Relaxed structures from a DFT study of an O vacancy near the interface of orthorhombic Hf0.5Zr0.5O2(100) on amorphous SiO2

They can include metastable forms and reference structures, such as a clean host or a free molecule. Learned potentials proposed many of the starting structures, and made any amorphous part.

A periodic cell (Hf25O173Si37Zr25, charge +1, net moment 1 μB), relaxed in HSE06:
260
Lattice="11.3069 0 0 0.0483 11.343 0 0 0 25.8547" pbc="T T T"
O 9.689 7.973 0.023
O 11.201 10.246 0.064
O 6.743 1.058 0.186
O 2.881 5.992 0.161
O 4.956 7.641 0.235
O 9.311 1.878 0.292
O 0.344 6.77 0.328
O 7.268 8.837 0.262
O 4.9 4.125 0.417
O 2.453 10.912 0.383
Hf 1.095 4.961 0.946
Zr 2.415 1.821 0.956
Zr 9.116 4.112 0.953
Hf 3.558 9.274 1.041
Zr 11.291 8.581 1.206
Zr 4.645 5.834 1.296
Zr 6.83 10.68 1.282
Hf 10.46 0.591 1.441
Hf 5.915 2.773 1.368
Hf 8.226 7.387 1.404
O 4.241 1.61 1.799
O 8.788 10.738 1.764
O 10.91 3.708 1.854
O 6.585 6.201 1.882
O 1.857 8.457 1.896
O 7.686 3.321 2.436
O 5.315 10.088 2.41
O 0.924 1.085 2.47
O 2.016 3.397 2.453
O 8.885 5.604 2.598
O 9.901 7.922 2.568
O 3.203 5.584 2.66
O 4.155 7.912 2.659
O 11.025 10.222 2.704
O 6.479 1.015 2.757
O 0.706 6.151 2.948
O 5.291 4.04 3.013
O 7.485 8.689 2.966
O 9.792 1.624 3.114
O 3.01 10.751 3.054
Zr 4.588 0.507 3.615
Zr 0.255 2.841 3.614
Zr 7.056 5.109 3.649
Zr 2.417 7.324 3.61
Zr 9.263 9.686 3.721
Hf 7.951 1.806 4.02
Hf 3.422 4.076 4.012
Hf 10.305 6.294 4.018
Hf 5.645 8.588 3.954
Hf 1.252 10.878 3.989
O 3.518 1.992 4.486
O 10.349 4.239 4.535
O 5.84 6.536 4.49
O 1.257 8.793 4.517
O 8.115 11.098 4.55
O 0.511 1.28 5.044
O 5.071 10.338 5.031
O 7.302 3.551 5.053
O 2.761 5.817 5.125
O 9.576 8.088 5.06
O 1.681 3.55 5.238
O 8.477 5.817 5.232
O 3.952 8.081 5.264
O 10.714 10.374 5.292
O 6.2 1.283 5.351
O 4.69 4.272 5.715
O 0.19 6.531 5.726
O 6.976 8.819 5.669
O 2.472 11.093 5.731
O 9.181 2.024 5.768
Zr 2.302 1.799 6.283
Zr 9.118 4.075 6.29
Zr 4.582 6.35 6.271
Zr 0.08 8.621 6.269
Zr 6.859 10.869 6.275
Hf 10.37 0.626 6.614
Hf 5.84 2.882 6.633
Hf 8.126 7.42 6.586
Hf 3.649 9.677 6.602
Hf 1.374 5.136 6.654
O 6.431 6.235 7.132
O 1.926 8.565 7.141
O 4.125 1.759 7.199
O 10.947 4.009 7.193
O 8.665 10.879 7.225
O 0.817 1.143 7.619
O 9.891 7.955 7.644
O 7.605 3.439 7.688
O 3.16 5.663 7.697
O 5.397 10.244 7.654
O 11.021 10.221 7.848
O 1.995 3.404 7.941
O 8.771 5.681 7.858
O 4.284 7.99 7.864
O 6.497 1.156 7.979
O 7.527 8.598 8.308
O 9.764 1.82 8.447
O 5.266 3.956 8.433
O 0.771 6.274 8.351
O 3.062 10.829 8.38
Zr 6.937 5.221 8.907
Zr 2.518 7.439 8.873
Zr 9.219 9.736 8.897
Zr 4.706 0.639 8.96
Zr 0.182 2.899 8.951
Hf 7.882 1.924 9.242
Hf 10.222 6.409 9.165
Hf 1.213 10.827 9.158
Hf 3.434 4.049 9.339
Hf 5.712 8.736 9.273
O 5.741 6.645 9.685
O 1.236 8.772 9.659
O 10.306 4.335 9.871
O 8.383 0.057 10.022
O 3.534 1.982 10.001
O 0.578 1.214 10.138
O 9.631 8.14 10.211
O 2.756 5.833 10.259
O 5.191 10.493 10.252
O 7.471 3.629 10.427
O 8.403 6 10.408
O 10.734 10.337 10.385
O 3.919 8.221 10.534
O 6.211 1.484 10.63
O 1.621 3.549 10.628
O 7.127 9.075 10.886
O 4.742 4.341 11.021
O 11.317 6.539 11.019
O 2.277 10.876 11.114
Zr 4.477 6.433 11.438
Zr 0.15 8.633 11.443
Zr 2.176 1.568 11.522
Zr 9.06 4.398 11.542
Hf 10.058 0.405 11.654
Zr 6.761 11.04 11.694
Hf 8.235 7.623 11.807
Hf 1.264 5.267 11.853
Hf 5.924 3.078 12.127
O 6.407 6.462 12.145
O 1.845 8.254 12.277
Hf 3.37 9.529 12.308
O 10.855 4.002 12.524
O 8.423 0.031 12.597
O 0.268 1.522 12.606
O 3.032 5.839 12.826
O 9.882 8.241 12.862
O 10.944 10.378 12.944
O 3.458 1.025 12.972
O 8.795 5.89 13.008
O 6.067 1.317 13.149
O 5.178 10.445 13.067
O 7.474 3.896 13.211
O 4.623 7.799 13.159
O 1.889 3.309 13.275
Si 0.28 2.897 13.435
O 7.283 8.398 13.479
O 4.529 3.457 13.554
Si 6.121 7.33 13.554
Si 4.778 0.541 13.79
O 0.822 5.868 13.758
Si 10.334 9.31 14.024
Si 7.822 5.234 14.158
O 2.717 9.889 14.16
Si 2.294 6.15 14.316
Si 3.171 3.536 14.387
O 6.508 6.123 14.603
O 0.323 8.749 14.778
O 11.036 2.69 14.883
O 9.206 9.609 15.135
O 2.907 4.918 15.169
O 2.545 7.473 15.176
Si 1.886 8.957 15.168
O 4.748 0.686 15.411
O 2.868 2.377 15.472
O 8.687 5.024 15.492
O 0.355 0.303 15.99
Si 11.051 1.773 16.215
Si 4.096 1.846 16.377
O 5.057 3.158 16.535
O 9.527 7.368 16.456
O 9.5 1.584 16.607
Si 9.219 8.954 16.639
Si 9.408 5.786 16.746
O 1.79 9.566 16.68
O 10.794 5.015 17.061
Si 0.557 10.502 17.154
O 0.535 2.639 17.322
O 7.486 3.072 17.331
O 7.796 9.152 17.435
O 10.465 9.687 17.386
Si 6.029 3.583 17.759
O 3.66 1.407 17.876
Si 8.689 2.17 17.872
Si 11.074 3.815 18.131
O 8.619 5.582 18.119
O 6.086 5.159 18.15
O 0.873 11.32 18.514
O 8.08 0.94 18.703
O 9.725 3.1 18.708
Si 7.077 8.917 18.903
O 5.54 2.75 19.049
Si 7.321 5.812 19.015
O 5.465 9.061 19.187
Si 4.236 1.849 19.348
O 0.655 4.325 19.347
O 7.305 7.382 19.302
O 1.278 6.887 19.695
O 7.794 9.955 19.911
Si 8.454 0.055 19.996
Si 0.32 10.93 19.984
O 4.688 0.533 20.138
O 0.559 9.355 20.066
O 10.075 11.231 20.093
O 3.28 2.657 20.392
O 7.449 5.056 20.427
Si 1.158 5.426 20.381
O 3.086 8.708 20.413
Si 1.551 8.22 20.574
Si 4.689 8.788 20.61
O 2.624 5.086 20.931
O 0.99 0.405 21.156
O 5.071 4.34 21.238
O 8.001 0.868 21.289
Si 3.556 3.893 21.438
O 5.199 7.444 21.359
Si 4.681 0.16 21.717
Si 6.577 4.603 21.706
O 0.181 5.517 21.674
O 5.055 9.934 21.697
O 1.068 7.934 22.099
O 7.226 3.245 22.267
O 3.262 0.418 22.387
Si 7.24 1.651 22.438
O 5.748 1.048 22.541
Si 1.689 0.626 22.577
O 6.503 5.76 22.839
Si 0.453 6.618 22.835
Si 5.474 7.012 22.895
O 3.342 3.649 23.032
O 1.376 2.098 23.177
O 4.101 6.671 23.662
O 10.406 6.763 23.698
O 1.235 10.893 23.693
O 8.078 1.389 23.802
O 6.181 8.207 23.756
O 1.617 6.21 23.865
Si 2.49 2.828 24.139
Si 2.836 6.928 24.665
O 3.299 1.727 24.985
O 2.675 8.454 25.173
Si 7.931 1.895 25.299
Si 10.195 6.434 25.283
Si 5.892 8.666 25.256
Si 1.143 11.081 25.276
O 1.859 3.561 25.502
O 10.683 4.789 25.541
O 5.22 10.089 25.646
O 7.444 3.395 25.663
O 0.591 1.201 25.802
O 8.648 5.887 25.839

A periodic cell (Hf25O173Si37Zr25), relaxed in HSE06:
260
Lattice="11.3069 0 0 0.0483 11.343 0 0 0 25.8547" pbc="T T T"
O 9.695 7.976 0.025
O 11.207 10.245 0.06
O 6.747 1.06 0.184
O 2.887 5.994 0.164
O 4.96 7.643 0.244
O 9.316 1.883 0.289
O 0.354 6.777 0.324
O 7.273 8.842 0.263
O 4.905 4.133 0.413
O 2.456 10.917 0.383
Zr 2.414 1.827 0.964
Zr 9.119 4.119 0.961
Hf 1.1 4.97 0.964
Hf 3.563 9.289 1.067
Zr 11.297 8.585 1.213
Zr 4.65 5.835 1.309
Zr 6.835 10.685 1.291
Hf 10.463 0.597 1.444
Hf 5.915 2.78 1.371
Hf 8.23 7.392 1.409
O 4.242 1.615 1.793
O 8.792 10.745 1.759
O 10.913 3.709 1.852
O 6.592 6.203 1.879
O 1.863 8.456 1.896
O 7.688 3.325 2.437
O 5.319 10.087 2.413
O 0.931 1.087 2.464
O 2.016 3.402 2.452
O 8.889 5.608 2.595
O 9.905 7.927 2.57
O 3.199 5.583 2.661
O 4.156 7.914 2.669
O 11.029 10.227 2.699
O 6.476 1.02 2.754
O 0.706 6.153 2.94
O 5.292 4.051 3.005
O 7.488 8.694 2.963
O 3.016 10.747 3.036
O 9.794 1.629 3.107
Zr 4.592 0.51 3.623
Zr 0.257 2.846 3.623
Zr 2.423 7.324 3.625
Zr 7.059 5.117 3.659
Zr 9.268 9.693 3.731
Hf 7.951 1.813 4.026
Hf 3.428 4.079 4.025
Hf 10.308 6.299 4.025
Hf 5.652 8.592 3.969
Hf 1.259 10.88 3.99
O 3.517 1.995 4.475
O 10.353 4.247 4.529
O 5.84 6.539 4.482
O 1.263 8.796 4.512
O 8.115 11.107 4.54
O 0.516 1.281 5.03
O 5.073 10.346 5.033
O 7.304 3.561 5.057
O 2.759 5.817 5.125
O 9.579 8.094 5.061
O 1.685 3.55 5.24
O 8.479 5.827 5.226
O 6.202 1.295 5.346
O 3.957 8.08 5.271
O 10.723 10.375 5.277
O 4.696 4.272 5.713
O 0.195 6.535 5.721
O 6.978 8.828 5.668
O 2.485 11.096 5.717
O 9.184 2.033 5.753
Zr 2.306 1.802 6.295
Zr 9.115 4.086 6.3
Zr 4.578 6.348 6.289
Zr 0.082 8.628 6.275
Zr 6.859 10.89 6.292
Hf 10.368 0.633 6.608
Hf 8.125 7.432 6.596
Hf 3.655 9.683 6.615
Hf 5.856 2.886 6.661
Hf 1.364 5.133 6.67
O 6.429 6.253 7.12
O 1.926 8.58 7.142
O 4.133 1.764 7.196
O 10.942 3.999 7.185
O 8.676 10.857 7.196
O 0.821 1.137 7.592
O 9.895 7.968 7.646
O 7.621 3.452 7.705
O 3.148 5.669 7.693
O 5.409 10.243 7.655
O 8.777 5.699 7.845
O 11.034 10.223 7.827
O 4.274 7.993 7.873
O 6.52 1.163 7.979
O 1.983 3.403 7.95
O 0.761 6.286 8.344
O 7.528 8.594 8.319
O 9.766 1.781 8.409
O 5.252 3.972 8.422
O 3.078 10.84 8.368
Zr 6.949 5.233 8.916
Zr 2.507 7.44 8.884
Zr 9.233 9.749 8.89
Zr 4.743 0.653 8.963
Zr 0.151 2.882 8.972
Hf 1.23 10.824 9.143
Hf 10.211 6.436 9.184
Hf 7.928 1.956 9.328
Hf 5.713 8.724 9.289
Hf 3.427 4.041 9.351
O 5.719 6.636 9.685
O 1.223 8.778 9.658
O 10.311 4.37 9.844
O 8.331 0.01 10.01
O 3.546 1.983 10.002
O 0.655 1.215 10.094
O 9.618 8.172 10.23
O 5.186 10.489 10.246
O 2.745 5.835 10.255
O 7.375 3.693 10.399
O 8.405 6 10.39
O 10.727 10.391 10.359
O 3.905 8.217 10.548
O 6.199 1.476 10.623
O 1.614 3.553 10.637
O 7.07 9.019 10.924
O 4.706 4.33 11.038
O 11.324 6.573 11.011
O 2.281 10.856 11.112
Zr 4.468 6.421 11.444
Zr 0.134 8.691 11.449
Zr 2.176 1.558 11.514
Zr 9.071 4.305 11.501
Hf 9.962 0.46 11.613
Zr 6.746 11.013 11.687
Hf 1.237 5.279 11.849
Hf 8.241 7.585 11.825
Hf 5.928 3.065 12.116
O 6.394 6.426 12.149
O 1.821 8.267 12.292
Hf 3.358 9.52 12.315
O 10.867 4.006 12.515
O 0.261 1.504 12.572
O 8.459 11.251 12.601
O 3.009 5.838 12.825
O 9.889 8.223 12.877
O 10.945 10.375 12.922
O 3.45 0.994 12.977
O 8.782 5.841 12.991
O 6.065 1.294 13.137
O 5.175 10.42 13.077
O 7.451 3.852 13.235
O 4.62 7.772 13.175
O 1.886 3.282 13.276
Si 0.273 2.873 13.404
O 7.291 8.34 13.509
O 4.524 3.431 13.556
Si 6.114 7.288 13.561
Si 4.778 0.524 13.785
O 0.805 5.862 13.767
Si 10.331 9.326 14.009
Si 7.815 5.198 14.144
O 2.723 9.876 14.183
Si 2.278 6.14 14.316
Si 3.163 3.521 14.377
O 6.496 6.076 14.609
O 0.307 8.769 14.801
O 11.029 2.67 14.857
O 9.203 9.624 15.13
O 2.9 4.904 15.162
O 2.52 7.457 15.191
Si 1.875 8.949 15.177
O 4.755 0.68 15.41
O 2.867 2.37 15.48
O 8.686 5.013 15.488
O 0.357 0.301 15.991
Si 11.054 1.773 16.197
Si 4.102 1.839 16.37
O 5.063 3.151 16.538
O 9.515 7.371 16.452
O 9.505 1.583 16.607
Si 9.214 8.96 16.624
Si 9.402 5.787 16.729
O 1.783 9.557 16.696
O 10.795 5.027 17.056
Si 0.549 10.499 17.152
O 0.535 2.649 17.302
O 7.492 3.07 17.339
O 7.791 9.158 17.427
O 10.453 9.691 17.39
Si 6.032 3.581 17.757
O 3.671 1.404 17.876
Si 8.7 2.171 17.871
Si 11.079 3.823 18.116
O 6.087 5.157 18.148
O 8.621 5.582 18.111
O 0.857 11.327 18.512
O 8.097 0.942 18.708
O 9.736 3.104 18.705
Si 7.079 8.919 18.895
Si 7.324 5.813 19.006
O 5.546 2.753 19.053
O 5.467 9.065 19.191
Si 4.243 1.85 19.345
O 0.66 4.333 19.336
O 7.302 7.384 19.292
O 1.288 6.891 19.695
O 7.797 9.953 19.907
Si 8.457 0.052 20.001
Si 0.322 10.934 19.985
O 4.696 0.536 20.14
O 0.571 9.359 20.063
O 10.076 11.223 20.12
O 3.287 2.657 20.392
O 7.45 5.064 20.423
Si 1.163 5.428 20.377
O 3.093 8.71 20.423
Si 1.557 8.223 20.576
Si 4.697 8.793 20.616
O 2.629 5.084 20.924
O 0.997 0.411 21.154
O 5.073 4.344 21.24
O 7.992 0.862 21.292
Si 3.559 3.892 21.439
O 5.208 7.45 21.366
Si 4.685 0.166 21.72
Si 6.581 4.609 21.702
O 0.19 5.52 21.672
O 5.064 9.941 21.701
O 1.066 7.938 22.097
O 7.232 3.249 22.256
O 3.264 0.42 22.385
Si 7.241 1.656 22.44
O 5.746 1.059 22.545
Si 1.691 0.633 22.579
O 6.509 5.764 22.838
Si 0.461 6.62 22.838
Si 5.479 7.016 22.904
O 3.341 3.651 23.032
O 1.378 2.106 23.173
O 4.107 6.672 23.666
O 10.413 6.762 23.699
O 1.238 10.899 23.692
O 8.08 1.399 23.802
O 6.184 8.21 23.764
O 1.629 6.22 23.861
Si 2.489 2.833 24.145
Si 2.843 6.936 24.675
O 3.297 1.728 24.982
O 2.685 8.463 25.176
Si 7.934 1.901 25.303
Si 10.202 6.438 25.289
Si 5.892 8.67 25.267
Si 1.147 11.083 25.278
O 1.862 3.568 25.505
O 10.69 4.796 25.547
O 7.448 3.4 25.663
O 5.222 10.094 25.651
O 0.593 1.204 25.798
O 8.653 5.892 25.838

A periodic cell (Hf25O173Si37Zr25, charge -1, net moment 1 μB), relaxed in HSE06:
260
Lattice="11.3069 0 0 0.0483 11.343 0 0 0 25.8547" pbc="T T T"
O 9.694 7.973 0.025
O 11.211 10.236 0.053
O 6.746 1.054 0.181
O 2.889 5.991 0.164
O 4.957 7.637 0.246
O 9.317 1.879 0.287
O 0.357 6.778 0.319
O 7.271 8.84 0.258
O 4.906 4.133 0.403
O 2.457 10.917 0.385
Zr 2.406 1.824 0.972
Zr 9.117 4.118 0.966
Hf 1.101 4.974 0.983
Hf 3.562 9.295 1.091
Zr 11.297 8.581 1.218
Zr 4.647 5.829 1.318
Zr 6.834 10.681 1.299
Hf 10.461 0.592 1.448
Hf 5.907 2.779 1.37
Hf 8.226 7.389 1.409
O 4.236 1.613 1.789
O 10.912 3.703 1.849
O 8.791 10.742 1.752
O 6.592 6.199 1.872
O 1.861 8.45 1.893
O 7.681 3.318 2.43
O 5.313 10.078 2.413
O 0.93 1.079 2.461
O 2.008 3.393 2.45
O 8.885 5.603 2.586
O 9.901 7.922 2.568
O 6.466 1.014 2.747
O 3.18 5.572 2.652
O 4.15 7.903 2.671
O 11.025 10.223 2.696
O 0.696 6.146 2.927
O 5.282 4.055 2.991
O 7.483 8.694 2.953
O 3.014 10.734 3.025
O 9.789 1.625 3.099
Zr 4.588 0.508 3.633
Zr 0.249 2.839 3.63
Zr 2.42 7.316 3.637
Zr 7.055 5.113 3.662
Zr 9.267 9.685 3.738
Hf 7.944 1.809 4.027
Hf 3.418 4.074 4.031
Hf 10.302 6.293 4.029
Hf 5.651 8.584 3.976
Hf 1.259 10.87 3.995
O 3.509 1.991 4.466
O 10.347 4.241 4.518
O 5.835 6.532 4.469
O 1.258 8.788 4.504
O 8.109 11.101 4.53
O 0.508 1.272 5.025
O 7.292 3.554 5.046
O 5.067 10.339 5.031
O 2.749 5.808 5.119
O 9.571 8.085 5.056
O 1.677 3.541 5.239
O 8.474 5.819 5.215
O 6.19 1.288 5.331
O 3.953 8.071 5.269
O 10.722 10.361 5.272
O 9.178 2.025 5.734
O 4.69 4.267 5.699
O 0.193 6.528 5.705
O 6.975 8.823 5.656
O 2.488 11.092 5.705
Zr 2.292 1.8 6.312
Zr 9.105 4.08 6.305
Zr 4.568 6.339 6.299
Zr 0.075 8.615 6.287
Zr 6.852 10.888 6.294
Hf 10.361 0.624 6.608
Hf 8.118 7.424 6.601
Hf 3.65 9.678 6.622
Hf 5.843 2.881 6.666
Hf 1.349 5.12 6.687
O 6.421 6.248 7.106
O 1.921 8.587 7.132
O 4.123 1.754 7.19
O 10.924 3.994 7.178
O 8.67 10.839 7.182
O 0.818 1.111 7.584
O 9.883 7.967 7.639
O 7.614 3.446 7.693
O 3.137 5.664 7.682
O 5.41 10.23 7.655
O 8.775 5.695 7.833
O 11.024 10.213 7.825
O 4.261 7.985 7.869
O 6.513 1.153 7.955
O 1.961 3.398 7.961
O 0.75 6.317 8.315
O 7.517 8.579 8.308
O 9.747 1.766 8.365
O 5.231 3.964 8.402
O 3.078 10.834 8.358
Zr 6.955 5.226 8.922
Zr 2.495 7.43 8.888
Zr 9.226 9.734 8.89
Zr 4.75 0.637 8.969
Zr 0.081 2.878 9.015
Hf 1.23 10.826 9.135
Hf 10.204 6.42 9.213
Hf 7.922 1.944 9.331
Hf 5.707 8.705 9.297
Hf 3.417 4.018 9.358
O 5.7 6.623 9.678
O 1.233 8.791 9.653
O 10.412 4.45 9.842
O 8.326 -0.001 9.994
O 3.547 1.965 9.992
O 0.663 1.204 10.097
O 2.733 5.818 10.239
O 9.611 8.169 10.236
O 10.72 10.397 10.349
O 5.162 10.465 10.253
O 7.305 3.681 10.354
O 8.375 5.976 10.382
O 3.891 8.2 10.548
O 6.188 1.436 10.599
O 1.633 3.53 10.667
O 7.072 9.005 10.899
O 4.703 4.321 11.037
O 0.069 6.632 10.998
O 2.284 10.852 11.105
Zr 4.46 6.399 11.439
Zr 0.146 8.715 11.448
Zr 2.178 1.555 11.512
Zr 9.028 4.185 11.528
Hf 9.964 0.482 11.592
Zr 6.76 10.986 11.681
Hf 1.193 5.264 11.834
Hf 8.259 7.556 11.824
Hf 5.977 3.06 12.098
O 6.381 6.439 12.155
O 1.819 8.306 12.322
Hf 3.37 9.527 12.311
O 10.856 3.99 12.541
O 0.264 1.5 12.577
O 8.473 11.226 12.585
O 2.976 5.841 12.798
O 9.899 8.246 12.872
O 10.956 10.4 12.925
O 3.459 0.987 12.976
O 8.789 5.898 13.028
O 6.089 1.291 13.126
O 5.188 10.422 13.083
O 4.601 7.784 13.166
O 1.891 3.269 13.287
O 7.413 3.923 13.276
Si 0.282 2.865 13.413
Si 6.107 7.333 13.546
O 7.277 8.391 13.466
O 4.539 3.422 13.55
Si 4.797 0.534 13.773
O 0.786 5.857 13.763
Si 10.334 9.349 14
Si 7.806 5.266 14.157
O 2.745 9.887 14.197
Si 2.264 6.14 14.294
Si 3.179 3.526 14.362
O 6.499 6.164 14.634
O 0.305 8.801 14.813
O 11.044 2.662 14.872
O 2.908 4.914 15.139
O 9.207 9.63 15.134
O 2.504 7.454 15.178
Si 1.881 8.955 15.166
O 4.78 0.7 15.404
O 2.884 2.389 15.487
O 8.659 5.045 15.517
O 0.382 0.301 16.003
Si 11.073 1.769 16.207
Si 4.125 1.855 16.36
O 5.084 3.169 16.542
O 9.536 7.383 16.479
O 9.524 1.575 16.623
Si 9.228 8.97 16.626
Si 9.407 5.797 16.741
O 1.797 9.545 16.7
O 10.797 5.021 17.056
Si 0.57 10.492 17.154
O 0.547 2.646 17.319
O 7.513 3.081 17.345
O 7.805 9.167 17.438
O 10.463 9.704 17.399
Si 6.053 3.595 17.758
O 3.698 1.416 17.871
Si 8.712 2.172 17.876
Si 11.085 3.824 18.119
O 8.652 5.597 18.144
O 6.112 5.17 18.155
O 0.885 11.315 18.519
O 8.093 0.949 18.711
O 9.746 3.102 18.716
Si 7.088 8.927 18.899
Si 7.344 5.823 19.02
O 5.565 2.77 19.058
O 5.474 9.068 19.193
Si 4.262 1.862 19.339
O 0.664 4.339 19.34
O 7.314 7.394 19.309
O 1.292 6.895 19.7
O 7.797 9.964 19.918
Si 8.461 0.062 20.002
Si 0.328 10.936 19.986
O 4.715 0.548 20.137
O 0.565 9.361 20.083
O 10.082 11.233 20.106
O 3.301 2.664 20.387
O 7.458 5.073 20.438
Si 1.168 5.432 20.381
O 3.095 8.716 20.421
Si 1.56 8.227 20.584
Si 4.7 8.797 20.616
O 2.634 5.086 20.926
O 0.992 0.416 21.16
O 5.077 4.353 21.248
O 8.005 0.876 21.294
Si 3.563 3.895 21.444
O 5.208 7.456 21.369
Si 4.689 0.175 21.716
Si 6.584 4.617 21.713
O 0.194 5.523 21.675
O 5.062 9.949 21.698
O 1.074 7.937 22.104
O 7.232 3.255 22.266
O 3.266 0.435 22.371
Si 7.247 1.661 22.446
O 5.754 1.06 22.544
Si 1.693 0.64 22.583
O 6.511 5.774 22.845
Si 0.466 6.62 22.846
Si 5.476 7.023 22.91
O 3.342 3.649 23.033
O 1.376 2.112 23.173
O 4.103 6.672 23.664
O 10.415 6.761 23.7
O 1.248 10.901 23.692
O 8.085 1.398 23.804
O 6.174 8.221 23.766
O 1.635 6.217 23.863
Si 2.487 2.835 24.154
Si 2.845 6.94 24.684
O 3.293 1.723 24.979
O 2.687 8.466 25.176
Si 7.934 1.897 25.308
Si 10.203 6.435 25.293
Si 5.884 8.67 25.275
Si 1.149 11.079 25.281
O 1.862 3.568 25.51
O 10.691 4.796 25.551
O 7.447 3.397 25.658
O 5.216 10.094 25.658
O 0.589 1.2 25.793
O 8.652 5.889 25.831
